Computed properties of BaRu2C2 (I4/mmm)

This crystal was modelled from BaFe2C2 (I4/mmm; itself a constructed crystal) by replacing Fe by Ru.

Structure relaxed by r2SCAN in our DFT code. Relaxed separately: the hybrid HSE06 (our DFT code), PBEsol (our DFT code) and the machine-learned potential PET-OMat-S.

Computing times, on virtual CPUs of a shared AMD EPYC server
Method | k-points | One run
r2SCAN (our DFT code) | 11×11×11 | 52 s on 1 CPU
r2SCAN (VASP) | 11×11×11 | not given
PBEsol (our DFT code) | 11×11×11 | 36 s on 1 CPU
LAK (VASP) | 11×11×11 | not given
MS1 (VASP) | 11×11×11 | not given
HSE06 (our DFT code) | 9×9×9 | 28 s on 6 CPUs
PET-OMat-S | n/a | under 1 s on 1 CPU
PBEsol+DMFT (w2dynamics) | 12×12×12 | not given
One run is the wall time to compute the 5-atom cell from scratch, at fixed geometry with those k-points, plus any analysis of its bands, orbitals and charges, which differs between methods. DMFT's k-points and times are for primitive cells, which can have fewer atoms, and one run covers its bands and all the iterations of its loop.

The formation energy's elemental references include diamond-cubic C. HSE06 tends to make a metal's bands too wide and its moments too large, so a GGA is often nearer to measurement. The density of states is a broadened average over interpolated bands, and can be 20% or more from the value at the Fermi level itself.

The crystal is tetragonal (I4/mmm). Its primitive cell in POSCAR format:
BaRu2C2
1.0
0 -3.8079 0
-3.8079 0 0
1.904 -1.904 -5.6587
C Ru Ba
2 2 1
Direct
0.3189 0.6811 0.3623
0.6811 0.3189 0.6377
0.75 0.75 0.5
0.25 0.25 0.5
0 0 0

Property | Method and value
Formation energy (eV/atom) | r2SCAN gives 0.003, HSE06 gives 0.044, PBEsol gives 0.074, PET-OMat-S gives 0.079
Volume per atom (Å³) | r2SCAN gives 16.41, HSE06 gives 16.27, PBEsol gives 15.97, PET-OMat-S gives 16.90
Bulk modulus (GPa) | HSE06 gives 115, PBEsol gives 116, PET-OMat-S gives 106
Density of states at E_F (states/eV per atom) | r2SCAN gives 0.45, HSE06 gives 0.25, PBEsol gives 0.46
Shear modulus (GPa) | HSE06 gives 60, PBEsol gives 56, PET-OMat-S gives 45
Debye temperature from elasticity (K) | HSE06 gives 373, PBEsol gives 358, PET-OMat-S gives 327
Highest phonon at Γ (cm⁻¹) | r2SCAN gives 521, HSE06 gives 545, PBEsol gives 536, PET-OMat-S gives 512

It has no band gap in r2SCAN. It has none in HSE06 either. Dynamical mean-field theory (PBEsol+DMFT in w2dynamics; U = 4.7 eV and J = 0.62 eV on Ru d) describes the paramagnet at 600 K. Such results depend on U and J. The paramagnet is a Fermi liquid. It has a mass enhancement of 1.1 and no large unscreened d moment.

At 0 K, r2SCAN finds no imaginary vibration at the zone centre.